Relaxed structures from a DFT study of Zn on Ti's site at the prismatic ⟨a⟩ edge dislocation in Ti (P63/mmc)

They can include metastable forms and reference structures, such as a clean host or a free molecule. Learned potentials proposed many of the starting structures, and made any amorphous part.

The defect in the dipole's cell (Ti647Zn), relaxed in PBEsol with the first 418 atoms held:
648
Lattice="39.0903 0 0 1.3669 30.2865 0 0 0 9.1859" pbc="T T T"
Ti 23.411 1.481 0.001
Ti 35.373 1.464 0.001
Ti 38.375 1.549 0.001
Ti 20.424 1.571 0.001
Ti 2.349 1.72 0.001
Ti 17.387 1.731 0.001
Ti 5.351 1.794 0.001
Ti 8.366 1.8 0.001
Ti 11.387 1.804 0.001
Ti 14.396 1.802 0.001
Ti 24.913 3.932 0.001
Ti 27.893 3.876 0.001
Ti 30.874 3.868 0.001
Ti 33.861 3.909 0.001
Ti 21.937 4.013 0.001
Ti 36.849 3.979 0.001
Ti 0.764 4.079 0.001
Ti 18.945 4.115 0.001
Ti 3.854 4.269 0.001
Ti 6.862 4.295 0.001
Ti 9.87 4.295 0.001
Ti 12.877 4.305 0.001
Ti 15.878 4.289 0.001
Ti 26.432 6.398 0.001
Ti 29.382 6.362 0.001
Ti 32.337 6.375 0.001
Ti 35.302 6.436 0.001
Ti 23.477 6.478 0.001
Ti 38.282 6.525 0.001
Ti 2.228 6.642 0.002
Ti 20.506 6.574 0.001
Ti 17.483 6.685 0.001
Ti 5.391 6.898 0.001
Ti 8.375 6.884 0.002
Ti 11.351 6.891 0.001
Ti 14.333 6.92 0.001
Ti 27.943 8.894 0.002
Ti 30.827 8.877 0.002
Ti 33.71 8.913 0.002
Ti 25.071 8.961 0.001
Ti 36.578 9 0.001
Ti 22.211 9.059 0.001
Ti 39.423 9.109 0.001
Ti 19.377 9.171 0.001
Ti 3.113 9.296 0.001
Ti 16.602 9.344 0.001
Ti 5.839 9.607 0.001
Ti 8.523 9.632 0
Ti 11.192 9.638 0.001
Ti 13.875 9.627 0
Ti 23.729 11.575 0.001
Ti 37.869 11.627 0.001
Ti 20.923 11.703 0.001
Ti 1.561 11.802 0.001
Ti 18.141 11.864 0.001
Ti 4.327 12.024 0.001
Ti 15.372 12.058 0
Ti 7.117 12.158 0
Ti 9.85 12.176 0
Ti 12.583 12.172 0
Ti 19.621 14.385 0.001
Ti 2.85 14.49 0
Ti 16.836 14.532 0
Ti 5.649 14.619 0
Ti 14.035 14.642 0
Ti 8.451 14.713 0
Ti 11.234 14.721 0
Ti 18.288 17.035 0.001
Ti 4.19 17.102 0
Ti 15.478 17.134 0
Ti 7.008 17.199 0
Ti 12.66 17.216 0
Ti 9.834 17.254 0
Ti 16.933 19.626 0.001
Ti 5.546 19.679 0
Ti 8.393 19.742 0
Ti 14.098 19.705 0
Ti 11.25 19.751 0
Ti 4.048 22.139 0
Ti 18.423 22.095 0.001
Ti 6.919 22.209 0
Ti 9.806 22.24 0
Ti 12.693 22.23 0
Ti 15.567 22.177 0
Ti 17.145 24.63 0.001
Ti 5.343 24.656 0.001
Ti 8.299 24.703 0.001
Ti 11.252 24.716 0.001
Ti 14.201 24.69 0
Ti 3.774 27.076 0.001
Ti 6.763 27.138 0.001
Ti 15.732 27.129 0.001
Ti 18.709 27.059 0.001
Ti 9.754 27.17 0.001
Ti 12.748 27.167 0.001
Ti 2.236 29.48 0.001
Ti 20.234 29.476 0.001
Ti 5.241 29.573 0.001
Ti 8.236 29.614 0.001
Ti 11.249 29.623 0.001
Ti 14.257 29.614 0.001
Ti 17.243 29.571 0.001
Ti 21.884 0.766 2.297
Ti 36.899 0.769 2.298
Ti 0.867 0.935 2.298
Ti 18.854 0.921 2.297
Ti 3.864 1.004 2.298
Ti 6.856 1.041 2.298
Ti 9.875 1.048 2.298
Ti 12.889 1.037 2.298
Ti 15.872 0.995 2.297
Ti 26.385 3.129 2.298
Ti 29.379 3.104 2.298
Ti 32.376 3.125 2.298
Ti 23.403 3.187 2.298
Ti 35.368 3.178 2.298
Ti 20.412 3.292 2.297
Ti 38.373 3.281 2.298
Ti 2.346 3.454 2.298
Ti 5.339 3.489 2.298
Ti 8.357 3.471 2.298
Ti 11.383 3.473 2.298
Ti 14.395 3.491 2.297
Ti 17.376 3.454 2.297
Ti 24.949 5.619 2.298
Ti 27.9 5.572 2.298
Ti 30.854 5.567 2.298
Ti 33.814 5.604 2.298
Ti 22 5.694 2.297
Ti 36.776 5.669 2.298
Ti 0.678 5.772 2.298
Ti 19.022 5.796 2.297
Ti 3.771 5.925 2.298
Ti 6.843 5.861 2.298
Ti 9.865 5.852 2.298
Ti 12.887 5.869 2.298
Ti 15.95 5.94 2.297
Ti 29.377 8.042 2.298
Ti 23.627 8.146 2.298
Ti 26.494 8.072 2.298
Ti 32.266 8.056 2.298
Ti 35.148 8.111 2.298
Ti 20.787 8.239 2.297
Ti 38.002 8.199 2.298
Ti 1.756 8.311 2.298
Ti 7.156 8.42 2.299
Ti 9.861 8.409 2.297
Ti 12.566 8.43 2.298
Ti 17.958 8.35 2.297
Ti 4.507 8.522 2.297
Ti 15.214 8.545 2.297
Ti 25.107 10.613 2.298
Ti 22.278 10.708 2.297
Ti 36.501 10.655 2.298
Ti 19.467 10.822 2.297
Ti 39.325 10.765 2.298
Ti 3.027 10.933 2.298
Ti 8.491 11.031 2.296
Ti 11.216 11.036 2.297
Ti 16.682 10.976 2.297
Ti 5.783 11.106 2.297
Ti 13.925 11.126 2.296
Ti 20.94 13.322 2.297
Ti 1.539 13.408 2.297
Ti 18.159 13.468 2.297
Ti 4.312 13.583 2.297
Ti 15.382 13.616 2.296
Ti 7.101 13.678 2.296
Ti 9.845 13.676 2.296
Ti 12.59 13.691 2.296
Ti 19.62 15.993 2.297
Ti 2.842 16.089 2.297
Ti 16.836 16.133 2.297
Ti 5.642 16.208 2.297
Ti 14.029 16.231 2.296
Ti 8.444 16.283 2.297
Ti 11.225 16.29 2.296
Ti 4.16 18.729 2.297
Ti 18.306 18.656 2.297
Ti 6.988 18.82 2.297
Ti 12.653 18.835 2.297
Ti 15.484 18.76 2.297
Ti 9.82 18.866 2.297
Ti 5.482 21.335 2.297
Ti 16.987 21.277 2.297
Ti 8.358 21.395 2.297
Ti 11.242 21.402 2.297
Ti 14.12 21.357 2.297
Ti 3.851 23.811 2.297
Ti 15.668 23.847 2.297
Ti 18.626 23.76 2.297
Ti 6.816 23.886 2.297
Ti 9.772 23.919 2.297
Ti 12.721 23.905 2.297
Ti 20.179 26.227 2.297
Ti 2.291 26.268 2.297
Ti 5.279 26.346 2.297
Ti 17.201 26.312 2.297
Ti 8.265 26.399 2.297
Ti 11.247 26.414 2.297
Ti 14.226 26.38 2.297
Ti 21.695 28.668 2.297
Ti 39.85 28.698 2.297
Ti 3.764 28.789 2.297
Ti 6.75 28.849 2.297
Ti 15.731 28.833 2.297
Ti 18.706 28.764 2.297
Ti 9.744 28.885 2.297
Ti 12.745 28.879 2.297
Ti 23.411 1.481 4.594
Ti 35.373 1.464 4.594
Ti 38.375 1.549 4.594
Ti 20.424 1.571 4.594
Ti 2.349 1.72 4.594
Ti 17.387 1.73 4.594
Ti 5.351 1.794 4.594
Ti 8.366 1.8 4.594
Ti 11.387 1.803 4.594
Ti 14.396 1.802 4.594
Ti 24.913 3.932 4.594
Ti 27.893 3.875 4.594
Ti 30.874 3.868 4.594
Ti 33.861 3.909 4.594
Ti 21.937 4.013 4.594
Ti 36.849 3.979 4.594
Ti 0.764 4.079 4.594
Ti 18.945 4.115 4.594
Ti 3.854 4.269 4.594
Ti 6.862 4.295 4.594
Ti 9.87 4.295 4.594
Ti 12.877 4.305 4.594
Ti 15.878 4.289 4.594
Ti 26.432 6.398 4.594
Ti 29.382 6.362 4.594
Ti 32.337 6.375 4.594
Ti 35.302 6.436 4.594
Ti 23.477 6.478 4.594
Ti 38.282 6.525 4.594
Ti 2.228 6.642 4.595
Ti 20.506 6.574 4.594
Ti 17.483 6.685 4.594
Ti 5.39 6.898 4.594
Ti 8.375 6.884 4.595
Ti 11.351 6.89 4.594
Ti 14.332 6.92 4.594
Ti 27.943 8.894 4.594
Ti 30.827 8.877 4.595
Ti 33.71 8.913 4.595
Ti 25.071 8.961 4.594
Ti 36.578 9 4.594
Ti 22.211 9.059 4.594
Ti 39.423 9.109 4.594
Ti 19.377 9.171 4.594
Ti 3.113 9.296 4.594
Ti 16.602 9.344 4.594
Ti 5.839 9.607 4.594
Ti 8.523 9.632 4.593
Ti 11.192 9.638 4.594
Ti 13.875 9.628 4.593
Ti 23.729 11.575 4.594
Ti 37.869 11.626 4.594
Ti 20.923 11.703 4.594
Ti 1.561 11.802 4.594
Ti 18.142 11.864 4.594
Ti 4.327 12.024 4.593
Ti 15.372 12.058 4.593
Ti 7.117 12.158 4.593
Ti 9.85 12.176 4.593
Ti 12.583 12.172 4.593
Ti 19.621 14.385 4.594
Ti 2.85 14.49 4.593
Ti 16.836 14.532 4.593
Ti 5.649 14.619 4.593
Ti 14.035 14.642 4.593
Ti 8.451 14.714 4.593
Ti 11.234 14.721 4.593
Ti 18.288 17.035 4.594
Ti 4.19 17.102 4.593
Ti 15.478 17.134 4.593
Ti 7.008 17.199 4.593
Ti 12.66 17.216 4.593
Ti 9.834 17.254 4.593
Ti 16.933 19.626 4.593
Ti 5.546 19.679 4.593
Ti 8.393 19.742 4.593
Ti 14.098 19.705 4.593
Ti 11.25 19.751 4.593
Ti 4.048 22.139 4.593
Ti 18.423 22.095 4.593
Ti 6.919 22.209 4.593
Ti 9.806 22.24 4.593
Ti 12.693 22.23 4.593
Ti 15.567 22.177 4.593
Ti 17.145 24.63 4.593
Ti 5.343 24.656 4.594
Ti 8.299 24.703 4.593
Ti 11.252 24.716 4.593
Ti 14.201 24.69 4.593
Ti 3.774 27.076 4.594
Ti 6.763 27.138 4.594
Ti 15.732 27.129 4.594
Ti 18.709 27.059 4.594
Ti 9.754 27.17 4.594
Ti 12.748 27.167 4.594
Ti 2.236 29.48 4.594
Ti 20.234 29.476 4.594
Ti 5.241 29.573 4.594
Ti 8.236 29.614 4.594
Ti 11.249 29.623 4.594
Ti 14.257 29.615 4.594
Ti 17.243 29.571 4.594
Ti 21.884 0.766 6.89
Ti 36.899 0.769 6.89
Ti 0.867 0.935 6.891
Ti 18.854 0.92 6.89
Ti 3.864 1.004 6.89
Ti 6.856 1.041 6.891
Ti 9.875 1.048 6.891
Ti 12.889 1.037 6.89
Ti 15.872 0.995 6.89
Ti 26.385 3.129 6.891
Ti 29.379 3.104 6.891
Ti 32.376 3.125 6.891
Ti 23.403 3.187 6.89
Ti 35.368 3.178 6.891
Ti 20.412 3.292 6.89
Ti 38.373 3.281 6.891
Ti 2.346 3.454 6.891
Ti 5.339 3.489 6.891
Ti 8.357 3.471 6.891
Ti 11.383 3.473 6.891
Ti 14.395 3.491 6.89
Ti 17.376 3.454 6.89
Ti 24.949 5.619 6.891
Ti 27.901 5.572 6.891
Ti 30.854 5.567 6.891
Ti 33.814 5.604 6.891
Ti 22 5.694 6.89
Ti 36.776 5.669 6.891
Ti 0.678 5.773 6.891
Ti 19.022 5.796 6.89
Ti 3.771 5.925 6.891
Ti 6.843 5.861 6.89
Ti 9.865 5.852 6.891
Ti 12.887 5.869 6.891
Ti 15.95 5.94 6.89
Ti 29.377 8.042 6.891
Ti 23.627 8.146 6.891
Ti 26.494 8.072 6.891
Ti 32.266 8.056 6.891
Ti 35.148 8.111 6.891
Ti 20.787 8.239 6.89
Ti 38.002 8.199 6.891
Ti 1.756 8.311 6.891
Ti 7.156 8.42 6.893
Ti 9.861 8.409 6.89
Ti 12.566 8.43 6.89
Ti 17.958 8.35 6.89
Ti 4.507 8.522 6.89
Ti 15.214 8.545 6.89
Ti 25.107 10.613 6.891
Ti 22.278 10.708 6.89
Ti 36.501 10.655 6.891
Ti 19.467 10.822 6.89
Ti 39.325 10.765 6.891
Ti 3.027 10.933 6.891
Ti 8.491 11.031 6.889
Ti 11.216 11.037 6.89
Ti 16.682 10.977 6.89
Ti 5.783 11.106 6.89
Ti 13.925 11.126 6.889
Ti 20.94 13.322 6.89
Ti 1.539 13.408 6.89
Ti 18.159 13.468 6.89
Ti 4.312 13.583 6.89
Ti 15.382 13.616 6.889
Ti 7.101 13.678 6.889
Ti 9.845 13.676 6.89
Ti 12.59 13.691 6.889
Ti 19.62 15.993 6.89
Ti 2.842 16.089 6.89
Ti 16.835 16.133 6.89
Ti 5.642 16.209 6.89
Ti 14.029 16.231 6.89
Ti 8.444 16.283 6.89
Ti 11.226 16.29 6.89
Ti 4.16 18.729 6.89
Ti 18.306 18.656 6.89
Ti 6.988 18.82 6.89
Ti 12.653 18.835 6.89
Ti 15.484 18.76 6.89
Ti 9.82 18.866 6.89
Ti 5.482 21.335 6.89
Ti 16.987 21.277 6.89
Ti 8.358 21.395 6.89
Ti 11.242 21.402 6.89
Ti 14.12 21.357 6.89
Ti 3.851 23.811 6.89
Ti 15.668 23.847 6.89
Ti 18.626 23.76 6.89
Ti 6.816 23.886 6.89
Ti 9.772 23.919 6.89
Ti 12.721 23.905 6.89
Ti 20.179 26.227 6.89
Ti 2.291 26.268 6.89
Ti 5.279 26.346 6.89
Ti 17.201 26.312 6.89
Ti 8.265 26.399 6.89
Ti 11.247 26.414 6.89
Ti 14.226 26.38 6.89
Ti 21.695 28.668 6.89
Ti 39.85 28.698 6.89
Ti 3.764 28.789 6.89
Ti 6.75 28.849 6.89
Ti 15.731 28.832 6.89
Ti 18.706 28.764 6.89
Ti 9.744 28.885 6.89
Ti 12.745 28.879 6.89
Ti 26.393 1.416 0.002
Ti 29.386 1.383 0
Ti 32.383 1.408 0.002
Ti 29.385 11.422 0.002
Ti 32.225 11.432 0.002
Ti 26.555 11.483 0.002
Ti 35.054 11.511 0.002
Ti 27.996 14.02 -0.001
Ti 30.789 13.97 0.005
Ti 33.584 14.038 0
Ti 25.185 14.099 0.003
Ti 36.39 14.139 0.003
Ti 22.4 14.23 0.002
Ti 39.163 14.311 0.002
Ti 26.622 16.612 0.007
Ti 29.418 16.568 0.007
Ti 32.137 16.574 0.008
Ti 34.934 16.64 0.007
Ti 21.081 16.904 -0.001
Ti 22.556 19.409 0.003
Ti 19.755 19.526 0.001
Ti 38.989 19.471 0.003
Ti 2.713 19.585 0.001
Ti 26.809 21.724 0.043
Ti 34.714 21.737 0.043
Ti 24.074 21.891 0.006
Ti 37.456 21.935 0.006
Ti 29.246 24.382 0.016
Ti 32.283 24.385 0.017
Ti 20.095 24.549 0.002
Ti 23.079 24.453 0.006
Ti 38.477 24.481 0.007
Ti 2.381 24.581 0.001
Ti 24.735 26.792 0.002
Ti 27.729 26.767 0.005
Ti 33.795 26.768 0.005
Ti 36.797 26.795 0.002
Ti 21.699 26.949 0
Ti 39.859 26.967 0.001
Ti 29.246 29.216 0.002
Ti 32.268 29.214 0.002
Ti 23.264 29.322 0.002
Ti 38.269 29.315 0.002
Ti 30.77 19.288 0.089
Ti 24.877 0.682 2.297
Ti 27.877 0.651 2.298
Ti 30.89 0.651 2.298
Ti 33.895 0.684 2.298
Ti 30.804 10.539 2.298
Ti 27.949 10.55 2.298
Ti 33.66 10.573 2.298
Ti 29.371 13.046 2.298
Ti 26.554 13.112 2.298
Ti 32.213 13.058 2.298
Ti 35.03 13.143 2.298
Ti 23.739 13.196 2.297
Ti 37.845 13.245 2.297
Ti 27.981 15.605 2.297
Ti 30.781 15.559 2.298
Ti 33.583 15.627 2.298
Ti 25.178 15.701 2.297
Ti 36.388 15.742 2.298
Ti 22.396 15.837 2.297
Ti 39.162 15.913 2.297
Ti 29.389 18.115 2.297
Ti 32.159 18.123 2.297
Ti 26.633 18.184 2.298
Ti 34.919 18.218 2.297
Ti 23.879 18.349 2.297
Ti 37.668 18.414 2.297
Ti 21.104 18.517 2.297
Ti 1.352 18.601 2.297
Ti 28.191 20.618 2.297
Ti 33.342 20.632 2.298
Zn 30.766 20.75 2.297
Ti 25.425 20.851 2.297
Ti 36.107 20.903 2.298
Ti 22.663 21.053 2.297
Ti 38.873 21.122 2.297
Ti 2.616 21.238 2.297
Ti 19.844 21.173 2.297
Ti 27.735 23.365 2.298
Ti 30.766 23.391 2.297
Ti 33.8 23.379 2.297
Ti 24.656 23.557 2.298
Ti 36.894 23.603 2.297
Ti 21.605 23.659 2.297
Ti 39.957 23.713 2.297
Ti 26.242 25.97 2.297
Ti 29.26 25.977 2.298
Ti 32.26 25.982 2.298
Ti 35.283 25.987 2.297
Ti 23.171 26.13 2.297
Ti 38.377 26.171 2.297
Ti 24.736 28.518 2.297
Ti 27.731 28.466 2.297
Ti 30.754 28.462 2.297
Ti 33.781 28.472 2.297
Ti 36.783 28.531 2.297
Ti 30.77 19.287 4.506
Ti 26.809 21.724 4.548
Ti 26.393 1.416 4.594
Ti 29.386 1.383 4.596
Ti 32.382 1.407 4.594
Ti 29.385 11.422 4.594
Ti 32.225 11.432 4.594
Ti 26.555 11.482 4.594
Ti 35.054 11.511 4.594
Ti 27.996 14.02 4.596
Ti 30.79 13.97 4.59
Ti 33.584 14.038 4.596
Ti 25.185 14.099 4.592
Ti 36.39 14.139 4.592
Ti 22.4 14.23 4.593
Ti 39.163 14.311 4.593
Ti 26.623 16.612 4.588
Ti 29.418 16.568 4.587
Ti 32.137 16.574 4.588
Ti 34.934 16.64 4.588
Ti 23.855 16.758 4.597
Ti 37.696 16.82 4.597
Ti 21.081 16.905 4.595
Ti 1.383 16.986 4.595
Ti 28.055 19.1 4.606
Ti 33.485 19.109 4.606
Ti 25.325 19.258 4.605
Ti 36.214 19.302 4.606
Ti 22.556 19.409 4.592
Ti 19.755 19.526 4.593
Ti 38.989 19.471 4.591
Ti 2.713 19.585 4.593
Ti 34.714 21.737 4.553
Ti 24.074 21.891 4.588
Ti 37.457 21.935 4.589
Ti 1.199 22.045 4.596
Ti 21.259 21.999 4.596
Ti 26.181 24.331 4.605
Ti 35.36 24.34 4.606
Ti 29.246 24.382 4.579
Ti 32.283 24.385 4.579
Ti 20.095 24.549 4.593
Ti 23.079 24.453 4.588
Ti 38.476 24.481 4.587
Ti 2.381 24.581 4.593
Ti 24.735 26.792 4.592
Ti 27.729 26.767 4.59
Ti 30.76 26.781 4.604
Ti 33.794 26.768 4.59
Ti 36.797 26.795 4.593
Ti 21.699 26.949 4.594
Ti 39.86 26.967 4.594
Ti 29.246 29.216 4.593
Ti 32.267 29.214 4.593
Ti 35.27 29.249 4.596
Ti 23.264 29.322 4.593
Ti 26.249 29.253 4.596
Ti 38.269 29.314 4.593
Ti 29.41 21.835 4.652
Ti 32.116 21.84 4.655
Ti 27.873 0.648 6.891
Ti 30.894 0.648 6.891
Ti 24.878 0.682 6.891
Ti 33.894 0.684 6.891
Ti 27.948 10.549 6.891
Ti 30.805 10.535 6.891
Ti 33.661 10.572 6.891
Ti 29.373 13.041 6.891
Ti 26.551 13.11 6.891
Ti 32.211 13.052 6.891
Ti 35.033 13.141 6.891
Ti 23.739 13.197 6.89
Ti 37.845 13.246 6.89
Ti 30.782 15.538 6.891
Ti 27.984 15.611 6.891
Ti 33.58 15.633 6.891
Ti 25.183 15.692 6.89
Ti 36.382 15.733 6.89
Ti 22.396 15.834 6.89
Ti 39.162 15.909 6.89
Ti 29.439 18.082 6.89
Ti 32.108 18.088 6.891
Ti 26.637 18.158 6.891
Ti 34.914 18.188 6.89
Ti 23.87 18.355 6.89
Ti 37.678 18.421 6.89
Ti 21.105 18.523 6.89
Ti 1.351 18.607 6.89
Ti 28.095 20.6 6.891
Ti 30.765 20.617 6.89
Ti 33.437 20.614 6.89
Ti 25.432 20.894 6.89
Ti 36.098 20.95 6.891
Ti 22.671 21.051 6.89
Ti 38.866 21.118 6.89
Ti 2.617 21.238 6.89
Ti 19.843 21.172 6.89
Ti 27.792 23.31 6.891
Ti 33.74 23.324 6.89
Ti 30.765 23.399 6.891
Ti 24.61 23.561 6.891
Ti 36.942 23.608 6.89
Ti 21.605 23.666 6.89
Ti 39.956 23.72 6.89
Ti 26.238 25.977 6.891
Ti 29.234 25.952 6.89
Ti 32.286 25.956 6.89
Ti 35.288 25.995 6.89
Ti 23.172 26.124 6.89
Ti 38.376 26.165 6.89
Ti 24.731 28.516 6.89
Ti 27.736 28.457 6.89
Ti 30.754 28.465 6.89
Ti 33.775 28.463 6.89
Ti 36.789 28.53 6.89
Ti 29.409 21.835 9.128
Ti 32.117 21.84 9.126
Ti 23.855 16.758 9.184
Ti 37.696 16.82 9.183
Ti 1.383 16.986 9.185
Ti 28.055 19.099 9.176
Ti 33.485 19.109 9.175
Ti 25.325 19.258 9.176
Ti 36.213 19.302 9.175
Ti 1.198 22.046 9.184
Ti 21.259 21.999 9.185
Ti 26.181 24.331 9.176
Ti 35.36 24.339 9.175
Ti 30.76 26.781 9.177
Ti 35.27 29.249 9.184
Ti 26.25 29.253 9.185
